Relaxed point defects in ScSbO4 (I41md)

Each is one defect in a periodic cell, named by the atoms that it adds and removes. Nearby atoms may have rearranged, and its site needn't be the most stable one. Unless it was free, the lattice is the bulk crystal's, which may come from another functional.

O in place of one Sb atom (O65Sb15Sc16, charge -2, atomic moments summing to 0.9 μB), loosely relaxed in r2SCAN:
96
Lattice="6.6747 -6.6747 6.3825 6.6747 6.6747 6.3825 -6.6747 -6.6747 6.3825" pbc="T T T"
Sc 0.002 0.002 0.141
O 1.448 0.005 1.479
O 0.004 -2.228 3.317
O 0 -0.005 3.856
O 1.125 0.005 4.687
Sc 3.364 0.001 4.662
Sb 0.002 -3.359 4.826
O -2.05 -3.326 4.884
O 2.053 -3.328 4.884
O 4.62 -3.315 4.872
O 4.62 3.32 4.873
O 0.001 -4.622 6.293
O 0.002 -2.022 6.287
O -3.195 -5.355 6.43
O 3.2 -5.355 6.43
Sb -3.315 -3.341 6.424
Sb 3.318 -3.341 6.424
O 3.266 -1.27 6.446
O 3.266 1.273 6.446
Sc 0.003 0.002 6.511
O 4.62 -3.327 7.848
O 4.619 3.329 7.848
O 5.229 -6.673 7.861
O -2.034 -3.302 7.892
Sc 0.002 -3.317 7.929
O 2.037 -3.304 7.892
Sb -3.355 -6.672 7.984
Sb 3.358 -6.673 7.984
Sc 6.676 -3.453 7.964
Sb 3.347 0.002 8.024
O 5.37 0.002 8.031
O 7.982 0.003 8.031
Sc 6.676 3.452 7.963
O -1.283 -6.674 8.069
O 1.286 -6.673 8.069
O 1.289 0.002 8.143
O -3.303 -7.966 9.471
O 3.304 -7.966 9.471
O -3.299 -5.38 9.472
O 3.304 -5.38 9.472
Sc 3.368 -3.344 9.509
O 3.355 -1.297 9.462
O 3.355 1.3 9.462
Sc 3.367 3.347 9.509
Sb 0.001 -6.673 9.61
O 6.676 -1.971 9.639
Sb 6.676 0.001 9.607
O 6.675 1.974 9.641
O 0.002 -8.715 9.668
O 0.001 -4.631 9.668
O 6.676 -4.445 9.7
O 0.002 -2.053 9.691
Sb 0.001 0.002 9.729
Sc 3.314 -6.673 11.045
O -1.302 -6.675 11.065
O 1.305 -6.673 11.064
O 5.552 -6.671 11.071
O 1.319 0.002 11.113
Sc 3.343 0.001 11.116
O 5.384 0 11.066
O 7.967 0.002 11.066
Sc 10.008 0.001 11.116
Sb 0.001 -9.993 11.242
Sb 0.002 -3.353 11.242
Sb 6.676 -3.313 11.208
O 2.058 -9.991 11.255
O 2.058 -3.355 11.255
O 4.624 -3.344 11.267
O 8.728 -3.344 11.267
O 0 -11.297 12.645
O 0.002 -2.05 12.647
O 0.002 -8.703 12.677
Sc 0.002 -6.674 12.72
O 0.001 -4.644 12.676
O 6.676 -4.648 12.671
O 6.676 -2.049 12.674
Sc 6.676 0.002 12.685
O 3.409 -7.945 12.829
O 3.411 -5.402 12.828
Sb 3.359 -3.331 12.807
Sb 9.993 -3.331 12.806
O 3.477 -1.316 12.814
O 9.874 -1.316 12.813
O 2.058 -10.003 14.231
O 2.058 -3.346 14.231
O 4.64 -3.368 14.275
Sc 6.676 -3.353 14.311
O 8.712 -3.368 14.274
Sb 3.331 -6.673 14.406
O 5.389 -6.673 14.525
O 3.322 -7.971 15.844
O 3.324 -5.375 15.845
Sc 3.309 -10.018 15.891
Sc 3.309 -3.327 15.891
O 6.676 -4.618 16.073
O 5.359 -6.674 17.495

O in place of one Sb atom (O65Sb15Sc16, charge -4, atomic moments summing to 0.9 μB), loosely relaxed in r2SCAN:
96
Lattice="6.6747 -6.6747 6.3825 6.6747 6.6747 6.3825 -6.6747 -6.6747 6.3825" pbc="T T T"
O -0.91 -0.989 2.25
Sc 3.014 -3.229 3.166
O 0.647 -2.363 3.399
Sc 3.252 0.039 4.72
O -2.019 -3.262 4.845
Sb 0.048 -3.387 4.874
O 4.614 -3.303 4.875
O 1.439 0.152 4.94
O 4.628 3.364 4.898
O 2.11 -3.542 5.047
O -0.067 -4.661 6.327
O 0.074 -2.098 6.324
Sc -6.542 -6.65 6.364
O -3.121 -5.323 6.408
Sb -3.282 -3.308 6.428
O 3.36 -5.396 6.52
Sb 3.401 -3.335 6.486
O 3.388 -1.31 6.509
O 3.456 1.318 6.527
Sb 3.336 3.336 6.453
O -5.179 -6.561 7.731
O 5.206 -6.686 7.842
O 2.076 -3.36 7.923
Sc 0.03 -3.298 7.942
O 4.675 -3.346 7.925
O -2.015 -3.242 7.903
O 4.618 3.401 7.913
Sb 3.151 -6.681 8.023
Sb -3.324 -6.633 8
Sc 6.729 -3.448 8.008
Sb 3.327 -0.003 8.025
Sc 6.668 3.556 8.012
O -1.284 -6.692 8.091
O 1.186 -6.631 8.056
O 1.289 0.008 8.076
O 5.374 -0.031 8.071
O 7.983 0.029 8.062
O 3.171 -7.981 9.435
O -3.309 -7.938 9.449
O 3.3 -5.384 9.447
O -3.228 -5.331 9.445
Sc 3.372 -3.352 9.547
O 3.331 -1.301 9.478
O 3.354 1.301 9.477
Sb 6.687 -0.002 9.61
O 0.019 -8.707 9.677
Sb -0.04 -6.667 9.673
O -0.021 -4.618 9.686
O 6.667 -4.481 9.705
O 0.014 -2.049 9.691
O 6.745 -1.977 9.668
O 6.599 1.971 9.661
O 1.315 0.021 11.039
O 5.368 -0.045 11.045
O 5.271 -6.866 11.14
O -1.299 -6.672 11.116
Sc 3.422 -6.678 11.113
O 1.281 -6.637 11.079
Sc 3.347 0.003 11.115
O 7.959 0.05 11.108
Sc 10.015 0.076 11.113
Sb -0.03 -9.974 11.247
Sb 6.695 -3.365 11.219
O 2.054 -10.018 11.287
Sb 0.007 -3.348 11.253
O 2.054 -3.332 11.265
O 4.622 -3.322 11.27
O 8.75 -3.345 11.296
Sc 6.648 -6.688 12.471
O -0.018 -2.006 12.631
O -0.052 -11.293 12.657
O 0.021 -8.706 12.699
Sc -0.003 -6.65 12.727
O -0.023 -4.594 12.725
O 6.577 -4.602 12.713
O 6.678 -2.051 12.664
Sc 6.579 -0.023 12.683
Sb 3.384 -3.322 12.819
O 3.484 -1.291 12.815
O 9.904 -1.295 12.846
O 3.272 -7.957 12.896
O 3.339 -5.363 12.868
O 2.089 -10.053 14.243
O 2.008 -3.305 14.152
Sc 6.61 -3.372 14.313
O 8.691 -3.378 14.264
O 4.576 -3.323 14.347
Sb 3.349 -6.639 14.42
O 5.375 -6.661 14.461
Sc 3.328 -9.999 15.91
O 3.31 -7.934 15.88
O 3.286 -5.321 15.854
Sc 9.963 -3.335 15.914
Sb 6.669 -6.662 15.989
O 6.701 -4.601 16.074
O 5.379 -6.649 17.432

Sc in place of one O atom (O63Sb16Sc17, charge +1), loosely relaxed in r2SCAN:
96
Lattice="6.6747 -6.6747 6.3825 6.6747 6.6747 6.3825 -6.6747 -6.6747 6.3825" pbc="T T T"
O 1.452 -0.314 1.433
O 3.111 1.197 3.073
Sc 3.287 3.285 3.149
O 0.084 -2.024 3.334
Sb 0.536 -0.075 3.253
Sc 3.433 -0.071 4.774
O 4.621 3.282 4.849
O 4.642 -3.361 4.905
O -2.046 -3.341 4.884
Sb 0.03 -3.342 4.875
O 2.074 -3.311 4.925
O 1.425 -0.192 4.976
O -0.015 -4.632 6.314
O -0.135 -2.032 6.289
O 6.51 4.701 6.29
Sc 6.593 -6.596 6.355
O -3.284 -5.418 6.473
O 3.262 -5.393 6.46
Sb -3.323 -3.402 6.45
Sb 3.394 -3.386 6.474
O 3.522 -1.352 6.54
O 3.404 1.264 6.49
Sb 3.386 3.302 6.471
O 2.003 -3.287 7.801
Sc 6.714 -2.92 7.822
O -2.075 -3.426 7.939
Sc -0.06 -3.308 7.91
O 4.657 3.333 7.924
Sc 6.702 3.446 7.927
Sb -3.26 -6.76 7.985
O 1.255 -6.731 8.035
Sb 3.247 -6.749 7.97
O 5.212 -6.486 8.034
Sb 3.346 -0.005 8.034
O 7.974 0.015 8.035
O -1.26 -6.642 8.099
O 4.66 -3.497 8.085
O 1.298 -0.04 8.073
O 5.393 0.019 8.071
O -3.303 -8.002 9.493
O 3.315 -7.982 9.469
O 3.187 -5.386 9.472
O 3.33 -1.301 9.484
O 3.309 1.281 9.476
Sc 3.336 3.305 9.53
Sb 0.045 -6.646 9.63
Sc 5.139 -5.017 9.595
Sc 2.869 -3.214 9.592
O 6.752 -1.897 9.614
Sb 0.029 0.023 9.64
Sb 6.696 0.075 9.618
O 0.007 -8.696 9.685
O 0.112 -4.585 9.669
O 0.087 -2.038 9.678
O 6.714 2.108 9.659
O -1.26 -6.542 11.04
O 5.368 0.087 11.031
O 1.314 -6.633 11.092
O 5.327 -6.417 11.057
O 4.429 -3.526 11.145
O 1.287 0.045 11.117
Sc 3.336 -0.007 11.123
Sc 9.997 -0.026 11.103
O 7.966 0.069 11.093
Sb 0.013 -10.017 11.202
Sc 3.302 -6.864 11.182
Sb 6.806 -3.38 11.206
O 2.059 -10 11.286
O 8.823 -3.355 11.32
Sb -0.071 -3.289 11.252
O 1.93 -3.254 11.388
O -0.034 -8.594 12.544
O 6.625 -2.054 12.594
O -0.019 -11.196 12.741
Sc 6.587 -6.638 12.74
Sc -0.01 -6.541 12.715
O -0.027 -4.559 12.711
Sc 6.612 -0.004 12.66
O 6.74 -4.638 12.791
Sb 3.361 -3.398 12.821
O 3.552 -1.354 12.805
O 10.011 -1.331 12.822
O 3.371 -8.031 12.909
O 3.314 -5.449 12.873
O 2.004 -10.036 14.257
O 4.642 -3.398 14.278
O 2.062 -3.324 14.255
Sc 6.688 -3.293 14.284
O 8.743 -3.313 14.271
Sb 3.336 -6.698 14.439
O 5.378 -6.712 14.503
O 3.301 -8.014 15.864
O 3.314 -5.401 15.87
Sc 3.324 -3.376 15.912
O 6.706 -4.606 16.04
O 5.374 -6.632 17.433

Sc in place of one O atom (O63Sb16Sc17, charge +3), loosely relaxed in r2SCAN:
96
Lattice="6.6747 -6.6747 6.3825 6.6747 6.6747 6.3825 -6.6747 -6.6747 6.3825" pbc="T T T"
O 1.312 -0.055 1.678
Sb 0.153 -0.347 3.221
O -0.039 -2.217 3.299
O 1.298 0.017 4.691
Sc 3.382 -0.013 4.737
Sb 0.021 -3.473 4.901
O -2.044 -3.418 4.897
O 2.062 -3.386 4.912
O 4.638 -3.361 4.903
O 4.634 3.369 4.869
O -0.082 -2.032 6.191
O -0.031 -4.688 6.379
Sb -3.336 -3.392 6.441
O 6.58 4.682 6.382
O -3.34 -5.415 6.505
O 3.397 -5.404 6.521
Sb 3.388 -3.36 6.454
O 3.434 -1.321 6.498
O 3.353 1.282 6.477
Sb 3.411 3.328 6.494
O 1.97 -3.3 7.747
Sc 6.744 -2.963 7.787
O -2.065 -3.355 7.902
Sc -0.08 -3.288 7.902
Sc 6.706 3.226 7.917
O 4.669 3.283 7.939
Sb -3.296 -6.716 8.042
Sb 3.225 -6.721 8.007
Sb 3.373 0.009 8.025
O 7.99 0.015 8.03
O 1.255 -6.762 8.054
O -1.28 -6.703 8.086
O 4.63 -3.434 8.063
O 1.319 -0.047 8.054
O 5.407 -0.013 8.072
O 5.448 -6.377 8.251
O -3.38 -7.993 9.5
O 3.452 -7.94 9.48
O -3.367 -5.401 9.47
O 3.124 -5.339 9.467
Sc -3.34 -3.353 9.522
O 3.325 -1.279 9.484
O 3.312 1.291 9.469
Sc 3.344 3.308 9.538
Sb -0.004 -6.64 9.628
Sc 4.971 -4.716 9.63
Sc 2.665 -3.104 9.581
O 6.777 -1.975 9.61
Sb 0.054 0.026 9.624
Sb 6.725 -0.011 9.633
O -0.006 -8.702 9.679
O 0.085 -4.574 9.671
O 0.221 -2.052 9.686
O 6.722 2.005 9.689
O 5.425 -6.379 10.876
O 5.384 0.023 11.041
O 1.304 -6.664 11.066
O -1.292 -6.598 11.053
O 4.371 -3.48 11.128
Sc 3.361 0.027 11.133
O 7.993 0.02 11.119
Sc 10.03 -0.023 11.101
O 1.306 0.058 11.111
Sb 0.011 -10.021 11.18
Sc 3.258 -6.82 11.191
Sb 6.91 -3.426 11.217
O 2.057 -9.982 11.271
Sb -0.078 -3.268 11.28
O 8.873 -3.3 11.327
O 1.908 -3.289 11.431
O -0.031 -8.618 12.536
O 6.629 -2.097 12.577
Sc -0.025 -13.276 12.695
O -0.019 -11.21 12.713
Sc -0.024 -6.596 12.707
O -0.068 -4.618 12.655
Sc 6.616 -0.064 12.679
Sc 6.675 -6.646 12.761
O 3.394 -5.436 12.85
O 6.763 -4.663 12.798
Sb 3.338 -3.367 12.84
O 3.383 -8.012 12.874
O 3.385 -1.312 12.859
O 10.133 -1.288 12.884
O 2.02 -10.03 14.264
O 2.054 -3.381 14.283
O 4.644 -3.347 14.26
Sc 6.69 -3.279 14.291
O 8.754 -3.245 14.277
Sb 3.36 -6.692 14.427
O 5.415 -6.758 14.476
O 3.319 -7.99 15.858
O 3.374 -5.402 15.865
Sc 3.349 -3.372 15.914
O 6.7 -4.617 16.023
O 5.411 -6.702 17.425

Sc in place of one O atom (O63Sb16Sc17, charge +5), loosely relaxed in r2SCAN:
96
Lattice="6.6747 -6.6747 6.3825 6.6747 6.6747 6.3825 -6.6747 -6.6747 6.3825" pbc="T T T"
O 1.32 -0.062 1.643
Sb 0.186 -0.257 3.208
O -0.062 -2.123 3.294
O 1.309 0.018 4.709
Sc 3.399 -0.001 4.728
O 4.633 -3.362 4.89
O -2.036 -3.346 4.876
Sb 0.014 -3.33 4.893
O 2.037 -3.309 4.883
O 4.61 3.347 4.861
O -0.056 -4.649 6.271
O -0.131 -1.989 6.256
Sb -3.323 -3.36 6.419
Sb 3.365 -3.331 6.422
O -3.314 -5.399 6.47
O 3.352 -5.386 6.481
O 3.418 -1.293 6.491
O 3.386 1.297 6.481
Sb 3.41 3.342 6.495
O 1.903 -3.299 7.671
Sc 6.727 -3.084 7.716
O -2.101 -3.384 7.922
Sc -0.136 -3.34 7.909
O 4.681 3.335 7.932
Sc 6.718 3.374 7.88
Sb -3.282 -6.687 8.028
O 1.254 -6.677 8.041
Sb 3.222 -6.679 7.996
O 4.576 -3.385 8.027
Sb 3.361 0.018 8.023
O -1.269 -6.586 8.087
O 5.434 -0.113 8.098
O 7.96 -0.119 8.07
O 1.315 0.023 8.06
O 5.45 -6.333 8.228
O -3.327 -7.972 9.48
O 3.437 -7.902 9.462
O -3.433 -5.389 9.465
O 3.111 -5.28 9.474
Sc 9.902 -3.361 9.524
Sc 2.57 -3.098 9.493
O 3.277 -1.288 9.466
O 3.415 1.293 9.477
Sc 3.358 3.335 9.529
Sb 0.012 -6.631 9.621
Sc 4.971 -4.681 9.575
Sb 0.058 0 9.632
Sb 6.715 0.225 9.584
O -0.011 -8.682 9.677
O 0.132 -4.564 9.681
O 6.831 -3.762 9.7
O 0.254 -2.071 9.673
O 6.719 2.133 9.674
O 5.458 -6.293 10.858
O -1.276 -6.544 11.041
O 5.426 -0.185 10.956
O 7.935 -0.223 11.011
O 1.312 -6.668 11.066
Sc 10.04 -0.056 11.089
Sc 3.349 0.007 11.123
O 1.315 0.055 11.111
Sb 0.011 -9.99 11.187
Sc 3.272 -6.786 11.176
O 2.055 -9.959 11.257
O 4.693 -3.41 11.262
Sb -0.068 -3.304 11.267
O 1.997 -3.306 11.415
O 8.765 -3.226 11.38
Sb 6.801 -3.266 11.543
O -0.075 -8.608 12.531
O -0.014 -11.21 12.704
Sc -0.011 -6.599 12.683
O -0.035 -4.602 12.696
O -0.077 -1.975 12.689
Sc 6.604 0.029 12.695
Sc 6.681 -6.659 12.76
O 6.748 -4.649 12.8
O 3.426 -7.974 12.861
O 3.369 -5.414 12.855
Sb 3.371 -3.35 12.861
O 6.611 -1.977 12.87
O 3.448 -1.301 12.858
O 10.107 -1.273 12.885
O 2.019 -9.939 14.203
O 4.664 -3.405 14.292
O 2.062 -3.321 14.282
O 8.746 -3.292 14.283
Sb 3.384 -6.693 14.428
O 5.427 -6.689 14.485
Sc 6.7 -3.358 14.456
O 3.378 -8.003 15.846
O 3.26 -5.409 15.871
Sc 3.346 -3.355 15.912
O 6.704 -4.634 16.091
O 5.402 -6.702 17.417
Sc 6.644 -6.6 19.063

Sc in place of one O atom (O63Sb16Sc17, charge -1), loosely relaxed in r2SCAN:
96
Lattice="6.6747 -6.6747 6.3825 6.6747 6.6747 6.3825 -6.6747 -6.6747 6.3825" pbc="T T T"
O 1.319 -0.071 1.776
O -0.163 -2.017 3.379
O 1.296 0.003 4.675
Sc 3.377 -0.048 4.743
Sb 0.018 -3.389 4.841
O -2.036 -3.382 4.879
O 4.659 -3.374 4.928
O 2.069 -3.345 4.857
O 4.665 3.42 4.967
O 0.04 -4.655 6.291
O -0.002 -2.088 6.286
Sc -6.543 -6.641 6.365
Sb -3.325 -3.369 6.446
Sb 3.34 -3.357 6.43
O 3.394 -1.323 6.436
Sc 0.167 -0.162 6.36
O 3.445 1.305 6.436
O 3.286 -5.398 6.477
O -3.371 -5.35 6.492
O -1.993 -3.376 7.839
O 4.674 -3.366 7.831
O 2.059 -3.33 7.867
O 1.438 0.04 7.902
O 4.607 3.411 7.88
O -1.295 -6.685 8.036
Sb 3.336 -6.688 8.012
Sc 0.041 -3.358 7.952
Sc 6.724 -3.294 7.974
Sb 3.382 -0.02 7.991
Sc 6.586 3.309 8.038
O 5.388 -6.776 8.065
O 1.276 -6.694 8.099
Sb -3.33 -6.604 8.084
O 7.945 -0.097 8.146
O 5.427 -0.017 8.066
O 8.569 3.453 8.308
O 3.299 -8.043 9.419
O 3.425 1.289 9.441
O -3.191 -7.967 9.474
O -3.289 -5.353 9.539
O 3.369 -5.445 9.479
O 6.77 -4.681 9.504
Sc 3.436 -3.359 9.507
Sc -3.204 -3.319 9.507
O 3.403 -1.289 9.462
Sc 3.321 3.275 9.539
Sb -0.063 -6.628 9.628
Sb 6.634 -6.64 9.64
O -0.178 -4.67 9.619
O -0.206 -2.127 9.661
O 6.755 -2.095 9.735
Sb 6.66 -0.072 9.667
O 6.605 1.999 9.685
O -0.043 -8.608 9.765
O 1.865 -3.35 10.846
O 1.273 -6.63 11.018
Sc 3.249 -6.873 11.058
Sb -0.052 -3.361 11.149
O 4.722 -3.385 11.074
O 1.318 0.01 11.08
Sc 3.337 0.039 11.073
O 5.385 -0.035 11.117
O 8 0.009 11.057
Sc 10.057 -0.007 11.114
O -1.278 -6.62 11.151
O 5.351 -6.42 11.157
O 8.861 -3.275 11.218
Sb 0.031 -9.98 11.307
O 2.077 -9.977 11.273
Sb 6.812 -3.449 11.26
Sc 4.669 -4.653 12.635
O 0.114 -11.286 12.738
O 0.054 -8.666 12.7
Sc 0.099 -6.627 12.722
O 0.059 -4.572 12.694
O 0.48 -2.123 12.691
O 6.768 -2.032 12.699
Sc 6.738 -0.017 12.712
O 3.289 -8.07 12.825
O 2.901 -5.609 12.805
Sb 10.001 -3.345 12.826
Sb 2.527 -2.949 12.82
O 9.913 -1.307 12.88
O 3.26 -1.098 12.897
O 5.174 -6.35 13.808
O 8.679 -3.481 14.236
O 2.102 -9.982 14.327
O 4.784 -3.504 14.265
Sb 3.291 -6.747 14.364
Sc 6.722 -3.03 14.465
O 3.53 -7.964 15.829
O 3.412 -5.435 15.821
Sc 3.502 -3.381 15.884
Sb 6.559 -6.618 16.075
O 6.751 -4.432 16.138
O 5.366 -6.744 17.782

Sc in place of one O atom (O63Sb16Sc17, charge -3), loosely relaxed in r2SCAN:
96
Lattice="6.6747 -6.6747 6.3825 6.6747 6.6747 6.3825 -6.6747 -6.6747 6.3825" pbc="T T T"
O 1.412 0.009 1.642
O -0.17 -2.21 3.434
Sc 3.348 -0.029 4.741
O 1.314 0.069 4.789
Sb 0.025 -3.46 4.858
O -2.043 -3.449 4.898
O 4.671 -3.39 4.923
O 2.077 -3.343 4.873
O 4.661 3.42 4.965
O 0.056 -4.676 6.34
O -0.031 -2.114 6.295
Sc -6.591 -6.63 6.374
O 3.176 -5.373 6.435
Sb -3.315 -3.374 6.44
Sb 3.345 -3.36 6.427
O 3.454 -1.339 6.418
Sc 0.11 -0.174 6.37
O 3.501 1.319 6.434
O -3.305 -5.341 6.468
O 5.223 -6.796 7.679
O 4.68 -3.394 7.832
O 1.492 0.034 7.827
O -1.994 -3.372 7.858
O 2.066 -3.292 7.877
O 4.609 3.427 7.862
O -1.285 -6.693 8.038
Sb 3.329 -6.7 7.955
Sc 0.042 -3.337 7.97
Sc 6.733 -3.265 7.988
Sb 3.41 -0.027 7.964
O 5.431 -0.041 8.04
O 1.277 -6.711 8.107
Sb -3.316 -6.603 8.052
O 7.938 -0.179 8.137
Sc 6.591 3.327 8.081
O 8.574 3.508 8.3
O 3.332 -8.031 9.416
O 3.392 -5.453 9.439
O 3.441 1.292 9.418
O -3.199 -7.954 9.476
O -3.251 -5.355 9.527
Sc 3.447 -3.369 9.515
Sc -3.226 -3.331 9.513
O 3.425 -1.287 9.454
Sc 3.356 3.289 9.543
Sb -0.062 -6.635 9.629
Sb 6.607 -6.581 9.642
O -0.161 -4.68 9.617
O 6.863 -4.542 9.566
O -0.224 -2.137 9.679
Sb 6.653 -0.093 9.667
O 6.63 1.908 9.663
O -0.037 -8.612 9.761
O 6.724 -2.071 9.759
O 1.86 -3.344 10.833
O 1.285 -6.63 11.01
Sc 3.286 -6.841 11.058
O 4.703 -3.381 11.097
O 1.347 -0.001 11.109
O 5.393 -0.025 11.139
O 7.993 -0.009 11.064
Sc 10.047 0.013 11.111
Sc 3.356 0.053 11.065
O -1.272 -6.619 11.152
Sb -0.056 -3.375 11.153
O 8.84 -3.331 11.222
Sb 0.038 -9.983 11.303
O 2.08 -9.97 11.264
Sb 6.783 -3.471 11.292
O 5.246 -6.269 11.42
O 0.126 -11.264 12.745
O 0.053 -8.658 12.688
Sc 0.122 -6.619 12.718
Sc 4.642 -4.677 12.678
O 0.057 -4.575 12.7
O 0.479 -2.127 12.686
O 6.769 -2.028 12.721
Sc 6.755 -0.035 12.715
O 3.314 -8.082 12.819
O 2.853 -5.627 12.833
Sb 9.987 -3.346 12.82
Sb 2.531 -2.919 12.814
O 9.797 -1.339 12.819
O 3.358 -1.123 12.859
O 5.143 -6.338 13.967
O 2.108 -9.98 14.313
O 4.779 -3.485 14.314
O 8.688 -3.486 14.255
Sb 3.264 -6.765 14.375
Sc 6.721 -3.046 14.464
O 3.493 -7.976 15.85
O 3.309 -5.424 15.821
Sc 3.484 -3.37 15.899
Sb 6.623 -6.616 16.065
O 6.765 -4.439 16.14
O 5.368 -6.669 17.666

Sc in place of one O atom (O63Sb16Sc17, charge +2, atomic moments summing to 0.8 μB), loosely relaxed in r2SCAN:
96
Lattice="6.6747 -6.6747 6.3825 6.6747 6.6747 6.3825 -6.6747 -6.6747 6.3825" pbc="T T T"
O 1.376 -0.199 1.545
O 3.215 1.24 3.079
O 0.014 -2.096 3.318
Sb 0.305 -0.183 3.254
Sc 3.406 -0.035 4.749
O -2.047 -3.374 4.888
Sb 0.023 -3.396 4.884
O 4.641 -3.359 4.902
O 2.067 -3.34 4.916
O 1.363 -0.122 4.863
O 4.629 3.326 4.857
Sc 6.609 -6.6 6.333
O -0.023 -4.655 6.338
O -0.117 -2.032 6.25
O 6.55 4.691 6.326
Sb -3.327 -3.398 6.445
O -3.3 -5.417 6.489
O 3.332 -5.397 6.487
Sb 3.392 -3.372 6.462
O 3.484 -1.336 6.518
O 3.393 1.274 6.483
Sb 3.402 3.315 6.482
O 1.986 -3.289 7.769
Sc 6.733 -2.946 7.803
O -2.068 -3.383 7.921
Sc -0.069 -3.302 7.904
O 4.662 3.325 7.936
Sc 6.704 3.353 7.923
Sb -3.279 -6.737 8.015
O 1.266 -6.739 8.044
Sb 3.258 -6.737 7.993
Sb 3.362 0.001 8.028
O 7.982 0.018 8.033
O -1.266 -6.676 8.091
O 5.302 -6.462 8.143
O 4.644 -3.467 8.075
O 1.309 -0.038 8.062
O 5.402 -0.003 8.076
O -3.333 -7.997 9.495
O 3.355 -7.968 9.483
O 3.154 -5.358 9.471
Sc -3.36 -3.373 9.524
O 3.326 -1.289 9.486
O 3.315 1.285 9.471
Sc 3.335 3.306 9.533
Sb 0.028 -6.648 9.626
Sc 5.042 -4.84 9.615
Sc 2.753 -3.154 9.587
O 6.773 -1.939 9.615
Sb 0.047 0.021 9.634
Sb 6.711 0.038 9.625
O 0.012 -8.703 9.681
O 0.094 -4.583 9.67
O 0.177 -2.05 9.683
O 6.715 2.067 9.672
O -1.272 -6.577 11.043
O 5.383 -6.423 10.956
O 5.38 0.052 11.037
O 1.31 -6.639 11.084
O 4.399 -3.51 11.126
Sc 3.351 0.016 11.129
O 7.981 0.049 11.102
Sc 10.013 -0.021 11.102
O 1.297 0.059 11.121
Sb 0.012 -10.02 11.192
Sc 3.278 -6.845 11.184
Sb 6.868 -3.39 11.212
O 2.057 -10.002 11.281
Sb -0.073 -3.288 11.264
O 8.851 -3.334 11.322
O 1.919 -3.29 11.415
O -0.025 -8.607 12.541
O 6.634 -2.07 12.59
O -0.028 -11.205 12.729
Sc -0.023 -6.568 12.71
O -0.06 -4.587 12.694
Sc 6.623 -0.026 12.673
Sc 6.619 -6.643 12.76
O 6.737 -4.649 12.782
Sb 3.352 -3.385 12.828
O 3.462 -1.335 12.83
O 10.066 -1.311 12.849
O 3.374 -8.021 12.891
O 3.372 -5.446 12.862
O 2.013 -10.04 14.257
O 2.059 -3.353 14.267
O 4.645 -3.371 14.267
Sc 6.69 -3.289 14.288
O 8.746 -3.296 14.268
Sb 3.347 -6.696 14.436
O 5.397 -6.74 14.499
O 3.305 -8.003 15.862
O 3.346 -5.399 15.867
Sc 3.335 -3.37 15.912
O 6.701 -4.615 16.033
O 5.391 -6.676 17.424

Sc in place of one O atom (O63Sb16Sc17, charge +4, atomic moments summing to 0.8 μB), loosely relaxed in r2SCAN:
96
Lattice="6.6747 -6.6747 6.3825 6.6747 6.6747 6.3825 -6.6747 -6.6747 6.3825" pbc="T T T"
O 1.326 -0.064 1.616
Sb 0.213 -0.063 3.225
O -0.009 -2.001 3.3
Sc 3.387 -0.025 4.733
O 1.321 -0.034 4.772
O -2.033 -3.282 4.877
O 2.066 -3.251 4.909
O 4.646 -3.343 4.905
Sb 0.032 -3.231 4.888
O 4.636 3.335 4.867
O -0.016 -4.604 6.234
O -0.12 -1.946 6.309
O 6.578 4.685 6.297
Sb -3.312 -3.346 6.429
O -3.307 -5.379 6.467
O 3.352 -5.372 6.478
Sb 3.393 -3.324 6.454
O 3.467 -1.289 6.522
O 3.408 1.3 6.473
Sb 3.419 3.34 6.488
O 1.948 -3.284 7.715
Sc 6.754 -3.327 7.754
O -2.061 -3.389 7.905
Sc -0.088 -3.337 7.901
O 4.677 3.349 7.938
Sc 6.714 3.431 7.909
Sb -3.289 -6.682 8.022
O 1.257 -6.663 8.032
Sb 3.245 -6.678 7.998
Sb 3.35 0.047 8.027
O 1.302 0.074 8.045
O -1.273 -6.576 8.082
O 4.601 -3.414 8.098
O 7.955 -0.052 8.083
O 5.416 -0.038 8.119
O 5.379 -6.377 8.206
O -3.315 -7.969 9.469
O 3.365 -7.931 9.451
O -3.42 -5.399 9.473
O 3.069 -5.327 9.484
Sc -3.346 -3.365 9.52
Sc 2.634 -3.08 9.537
O 3.269 -1.254 9.465
O 3.385 1.311 9.493
O 9.932 1.289 9.507
Sc 3.345 3.34 9.529
O -0.005 -8.692 9.649
Sb 0.016 -6.645 9.616
O 6.933 -4.54 9.605
Sb 0.052 0.012 9.63
Sb 6.703 0.283 9.594
Sc 4.905 -4.716 9.709
O 0.114 -4.583 9.683
O 0.229 -2.071 9.672
O 6.727 2.199 9.687
O 5.379 -6.39 10.906
O -1.277 -6.594 11.043
O 7.933 -0.186 11.006
O 5.412 -0.103 10.971
O 1.283 -6.704 11.089
O 1.304 0.034 11.112
Sc 3.338 0.021 11.131
Sc 10.028 -0.046 11.092
Sb 0.017 -9.968 11.181
Sc 3.249 -6.853 11.18
O 4.512 -3.371 11.181
O 2.061 -9.935 11.273
Sb -0.058 -3.335 11.275
O 8.84 -3.248 11.323
Sb 6.874 -3.141 11.349
O 1.957 -3.296 11.422
O 0.007 -11.27 12.638
O -0.058 -8.686 12.637
O 6.7 -4.557 12.623
Sc -0.044 -6.637 12.706
Sc 6.635 -6.585 12.736
O -0.034 -4.613 12.728
Sc 6.604 0.051 12.701
O 3.351 -5.415 12.849
O 6.66 -1.962 12.847
O 3.401 -7.974 12.899
Sb 3.352 -3.35 12.856
O 3.439 -1.295 12.856
O 10.092 -1.275 12.875
O 2.047 -9.955 14.246
O 4.653 -3.406 14.279
O 2.059 -3.314 14.286
O 8.748 -3.335 14.26
Sb 3.363 -6.663 14.438
Sc 6.694 -3.379 14.359
O 5.411 -6.626 14.486
O 3.38 -7.99 15.842
Sc 3.344 -3.339 15.922
O 6.712 -4.615 16.078
O 5.389 -6.698 17.409
Sc 6.613 -6.645 19.069
